Relaxed crystal structures

ScRuN (P4/mmm), relaxed in r2SCAN:
{"group": "P4/mmm", "cell": {"a": 3.105, "c": 11.479}, "sites": [["Sc", "1a", 0, 0, 0], ["Sc", "2h", 0.5, 0.5, 0.1975], ["Ru", "1d", 0.5, 0.5, 0.5], ["Ru", "2g", 0, 0, 0.3723], ["N", "1c", 0.5, 0.5, 0], ["N", "2g", 0, 0, 0.1927]]}

ScRuN (P3), relaxed in r2SCAN:
{"group": "P3", "cell": {"a": 5.472, "c": 33.958}, "sites": [["Sc", "1a", 0, 0, 0], ["Sc", "1b", "1/3", "2/3", 0.0016], ["Sc", "1c", "2/3", "1/3", 0.0012], ["N", "3d", 0.3332, -0.0009, 0.0362], ["Sc", "3d", 0.6672, 0, 0.0771], ["N", "1a", 0, 0, 0.1135], ["N", "1b", "1/3", "2/3", 0.1136], ["N", "1c", "2/3", "1/3", 0.1135], ["Sc", "3d", 0.3335, -0.0001, 0.1533], ["N", "3d", 0.6667, 0, 0.1905], ["Sc", "1a", 0, 0, 0.2296], ["Sc", "1b", "1/3", "2/3", 0.2296], ["Sc", "1c", "2/3", "1/3", 0.2296], ["N", "3d", 0.3334, 0, 0.2674], ["Sc", "3d", 0.6668, 0, 0.306], ["N", "1a", 0, 0, 0.3442], ["N", "1b", "1/3", "2/3", 0.3442], ["N", "1c", "2/3", "1/3", 0.3442], ["Sc", "3d", 0.3335, -0.0001, 0.3826], ["N", "3d", 0.6675, 0.0003, 0.421], ["Sc", "1a", 0, 0, 0.4587], ["Sc", "1b", "1/3", "2/3", 0.4595], ["Sc", "1c", "2/3", "1/3", 0.4592], ["N", "3d", 0.3351, -0.0006, 0.4977], ["Sc", "3d", 0.6712, 0.0017, 0.5358], ["N", "1a", 0, 0, 0.5645], ["N", "1b", "1/3", "2/3", 0.5804], ["N", "1c", "2/3", "1/3", 0.5747], ["Ru", "1a", 0, 0, 0.6202], ["Ru", "3d", 0.505, 0.0154, 0.6178], ["Ru", "1b", "1/3", "2/3", 0.6811], ["Ru", "3d", 0.834, 0.6629, 0.68], ["Ru", "1a", 0, 0, 0.7437], ["Ru", "3d", 0.4983, -0.0012, 0.7422], ["Ru", "1b", "1/3", "2/3", 0.8062], ["Ru", "3d", 0.8333, 0.6663, 0.8057], ["Ru", "1a", 0, 0, 0.8678], ["Ru", "3d", 0.5001, 0.0019, 0.8671], ["Ru", "1b", "1/3", "2/3", 0.9269], ["Ru", "3d", 0.8357, 0.6588, 0.93]]}

Sc15Ru16N15 (P3), no spin, relaxed in r2SCAN:
{"group": "P3", "cell": {"a": 5.475, "c": 21.906}, "sites": [["Sc", "1a", 0, 0, 0], ["Sc", "1b", "1/3", "2/3", 0.0029], ["Sc", "1c", "2/3", "1/3", 0.003], ["N", "3d", 0.3329, -0.0011, 0.0563], ["Sc", "3d", 0.6673, -0.0002, 0.1198], ["N", "1a", 0, 0, 0.1762], ["N", "1b", "1/3", "2/3", 0.1764], ["N", "1c", "2/3", "1/3", 0.1763], ["Sc", "3d", 0.3337, -0.0001, 0.2378], ["N", "3d", 0.6676, 0.0002, 0.2958], ["Sc", "1a", 0, 0, 0.3553], ["Sc", "1b", "1/3", "2/3", 0.3564], ["Sc", "1c", "2/3", "1/3", 0.3561], ["N", "3d", 0.3352, -0.0004, 0.4149], ["Sc", "3d", 0.6704, 0.001, 0.4745], ["N", "1a", 0, 0, 0.5181], ["N", "1b", "1/3", "2/3", 0.5425], ["N", "1c", "2/3", "1/3", 0.5356], ["Ru", "1a", 0, 0, 0.6044], ["Ru", "3d", 0.5028, 0.0123, 0.6009], ["Ru", "1b", "1/3", "2/3", 0.7008], ["Ru", "3d", 0.8354, 0.665, 0.6988], ["Ru", "1a", 0, 0, 0.7973], ["Ru", "3d", 0.4983, 0.0009, 0.7941], ["Ru", "1b", "1/3", "2/3", 0.8869], ["Ru", "3d", 0.8342, 0.6552, 0.8919]]}

ScRuN (Pmma), relaxed in r2SCAN:
{"group": "Pmma", "cell": {"a": 4.388, "b": 47.253, "c": 4.566}, "sites": [["N", "2e", 0.25, 0, 0.25], ["Sc", "2e", 0.25, 0, 0.75], ["N", "4k", 0.25, 0.0477, 0.75], ["Sc", "4k", 0.25, 0.0477, 0.25], ["N", "4k", 0.25, 0.0955, 0.2501], ["Sc", "4k", 0.25, 0.0954, 0.75], ["N", "4k", 0.25, 0.1432, 0.7502], ["Sc", "4k", 0.25, 0.1431, 0.2499], ["N", "4k", 0.25, 0.1909, 0.2505], ["Sc", "4k", 0.25, 0.1908, 0.7499], ["N", "4k", 0.25, 0.2387, 0.7512], ["Sc", "4k", 0.25, 0.2382, 0.2501], ["N", "4k", 0.25, 0.2852, 0.2512], ["Sc", "4k", 0.25, 0.2859, 0.7542], ["Ru", "4k", 0.25, 0.328, 0.3045], ["Ru", "4k", 0.25, 0.3569, 0.8237], ["Ru", "4k", 0.25, 0.3861, 0.3337], ["Ru", "4k", 0.25, 0.4136, 0.8318], ["Ru", "4k", 0.25, 0.4427, 0.3311], ["Ru", "4k", 0.25, 0.4716, 0.8321], ["Ru", "2f", 0.25, 0.5, 0.3316]]}

ScRuN (P42/mmc), relaxed in r2SCAN:
{"group": "P4_2/mmc", "cell": {"a": 3.695, "c": 6.039}, "sites": [["Sc", "2e", 0, 0, 0.25], ["Ru", "2b", 0.5, 0.5, 0], ["N", "2c", 0, 0.5, 0]]}

ScRuN (Amm2), relaxed in r2SCAN:
{"group": "Amm2", "cell": {"a": 17.941, "b": 13.474, "c": 4.578}, "sites": [["N", "2a", 0, 0, 0], ["N", "4d", 0, 0.3333, 0.0002], ["Sc", "2a", 0, 0, 0.5004], ["Sc", "4d", 0, 0.333, 0.5001], ["N", "4c", 0.1251, 0, 0.4992], ["N", "8f", 0.1242, 0.3342, 0.4998], ["Sc", "4c", 0.1242, 0, 0.0007], ["Sc", "8f", 0.1245, 0.3339, 0.0003], ["N", "4c", 0.2519, 0, -0.0002], ["N", "8f", 0.2476, 0.3307, 0.0004], ["Sc", "4c", 0.2497, 0, 0.5015], ["Sc", "8f", 0.2457, 0.3317, 0.5005], ["Ru", "4c", 0.3949, 0, 0.498], ["Ru", "8f", 0.3696, 0.1927, 0.5005], ["Ru", "8f", 0.3855, 0.4049, 0.4965], ["Ru", "2b", 0.5, 0, 0.8382], ["Ru", "4e", 0.5, 0.2008, 0.831], ["Ru", "4e", 0.5, 0.3915, 0.8286]]}

ScRuN (Pmma), no spin, relaxed in r2SCAN:
{"group": "Pmma", "cell": {"a": 4.377, "b": 49.774, "c": 4.551}, "sites": [["N", "2e", 0.25, 0, 0.25], ["Sc", "2e", 0.25, 0, 0.75], ["N", "4k", 0.25, 0.0454, 0.75], ["Sc", "4k", 0.25, 0.0454, 0.25], ["N", "4k", 0.25, 0.0908, 0.25], ["Sc", "4k", 0.25, 0.0908, 0.75], ["N", "4k", 0.25, 0.1362, 0.75], ["Sc", "4k", 0.25, 0.1362, 0.25], ["N", "4k", 0.25, 0.1815, 0.2499], ["Sc", "4k", 0.25, 0.1816, 0.75], ["N", "4k", 0.25, 0.2271, 0.7498], ["Sc", "4k", 0.25, 0.227, 0.25], ["N", "4k", 0.25, 0.2709, 0.2492], ["Sc", "4k", 0.25, 0.2716, 0.7502], ["Ru", "4k", 0.25, 0.3385, 0.8343], ["Ru", "4k", 0.25, 0.3637, 0.339], ["Ru", "4k", 0.25, 0.391, 0.8329], ["Ru", "4k", 0.25, 0.4184, 0.3325], ["Ru", "4k", 0.25, 0.4456, 0.8321], ["Ru", "4k", 0.25, 0.4727, 0.331], ["Ru", "2f", 0.25, 0.5, 0.8326]]}

ScRuN (P3), relaxed in r2SCAN:
{"group": "P3", "cell": {"a": 5.469, "c": 33.989}, "sites": [["Sc", "3d", 0.334, -0.0087, 0.001], ["N", "3d", 0.6704, 0.0035, 0.0363], ["Sc", "1a", 0, 0, 0.0768], ["Sc", "1b", "1/3", "2/3", 0.0774], ["Sc", "1c", "2/3", "1/3", 0.0769], ["N", "3d", 0.3334, -0.0006, 0.1135], ["Sc", "3d", 0.6667, 0, 0.1532], ["N", "1a", 0, 0, 0.1904], ["N", "1b", "1/3", "2/3", 0.1905], ["N", "1c", "2/3", "1/3", 0.1904], ["Sc", "3d", 0.3334, -0.0001, 0.2296], ["N", "3d", 0.6667, 0, 0.2672], ["Sc", "1a", 0, 0, 0.306], ["Sc", "1b", "1/3", "2/3", 0.306], ["Sc", "1c", "2/3", "1/3", 0.306], ["N", "3d", 0.3334, 0, 0.344], ["Sc", "3d", 0.6672, 0, 0.3825], ["N", "1a", 0, 0, 0.4206], ["N", "1b", "1/3", "2/3", 0.4208], ["N", "1c", "2/3", "1/3", 0.4207], ["Sc", "3d", 0.3355, -0.0001, 0.459], ["N", "3d", 0.6643, -0.0002, 0.4974], ["Sc", "1a", 0, 0, 0.5317], ["Sc", "1b", "1/3", "2/3", 0.538], ["Sc", "1c", "2/3", "1/3", 0.5377], ["N", "3d", 0.3121, 0.0025, 0.572], ["Ru", "1a", 0, 0, 0.6118], ["Ru", "3d", 0.4927, -0.0105, 0.6211], ["Ru", "1b", "1/3", "2/3", 0.6819], ["Ru", "3d", 0.8312, 0.6712, 0.6809], ["Ru", "1a", 0, 0, 0.743], ["Ru", "3d", 0.5027, 0.0024, 0.7434], ["Ru", "1b", "1/3", "2/3", 0.806], ["Ru", "3d", 0.8331, 0.6673, 0.8067], ["Ru", "1a", 0, 0, 0.8678], ["Ru", "3d", 0.4987, 0.0013, 0.8681], ["Ru", "1b", "1/3", "2/3", 0.9306], ["Ru", "3d", 0.852, 0.6708, 0.9296]]}

ScRuN (P4/mmm), relaxed in r2SCAN:
{"group": "P4/mmm", "cell": {"a": 3.192, "c": 90.71}, "sites": [["N", "1a", 0, 0, 0], ["Sc", "1c", 0.5, 0.5, 0], ["Sc", "2g", 0, 0, 0.0247], ["N", "2h", 0.5, 0.5, 0.0247], ["N", "2g", 0, 0, 0.0495], ["Sc", "2h", 0.5, 0.5, 0.0495], ["Sc", "2g", 0, 0, 0.0742], ["N", "2h", 0.5, 0.5, 0.0742], ["N", "2g", 0, 0, 0.099], ["Sc", "2h", 0.5, 0.5, 0.099], ["Sc", "2g", 0, 0, 0.1237], ["N", "2h", 0.5, 0.5, 0.1237], ["N", "2g", 0, 0, 0.1485], ["Sc", "2h", 0.5, 0.5, 0.1485], ["Sc", "2g", 0, 0, 0.1732], ["N", "2h", 0.5, 0.5, 0.1732], ["N", "2g", 0, 0, 0.198], ["Sc", "2h", 0.5, 0.5, 0.1979], ["Sc", "2g", 0, 0, 0.2227], ["N", "2h", 0.5, 0.5, 0.2227], ["N", "2g", 0, 0, 0.2475], ["Sc", "2h", 0.5, 0.5, 0.2474], ["Sc", "2g", 0, 0, 0.272], ["N", "2h", 0.5, 0.5, 0.2722], ["N", "2g", 0, 0, 0.2962], ["Sc", "2h", 0.5, 0.5, 0.2967], ["Ru", "2g", 0, 0, 0.3187], ["Ru", "2h", 0.5, 0.5, 0.3333], ["Ru", "2g", 0, 0, 0.3494], ["Ru", "2h", 0.5, 0.5, 0.3635], ["Ru", "2g", 0, 0, 0.3788], ["Ru", "2h", 0.5, 0.5, 0.3944], ["Ru", "2g", 0, 0, 0.4094], ["Ru", "2h", 0.5, 0.5, 0.4243], ["Ru", "2g", 0, 0, 0.4394], ["Ru", "2h", 0.5, 0.5, 0.4548], ["Ru", "2g", 0, 0, 0.4699], ["Ru", "2h", 0.5, 0.5, 0.4847], ["Ru", "1b", 0, 0, 0.5]]}

ScRuN (Ibam), relaxed in r2SCAN:
{"group": "Ibam", "cell": {"a": 4.55, "b": 58.491, "c": 4.389}, "sites": [["Sc", "8j", 0.2455, 0.1347, 0], ["Sc", "8j", 0.2499, 0.4038, 0], ["Sc", "8j", 0.25, 0.0578, 0], ["Sc", "8j", 0.25, 0.4807, 0], ["Ru", "8j", 0.1661, 0.2845, 0], ["Ru", "8j", 0.1688, 0.2381, 0], ["Ru", "8j", 0.1749, 0.1922, 0], ["Ru", "8j", 0.1952, 0.3312, 0], ["N", "8j", 0.2489, 0.3659, 0], ["N", "8j", 0.249, 0.0965, 0], ["N", "8j", 0.2499, 0.0193, 0], ["N", "8j", 0.2497, 0.4421, 0]]}
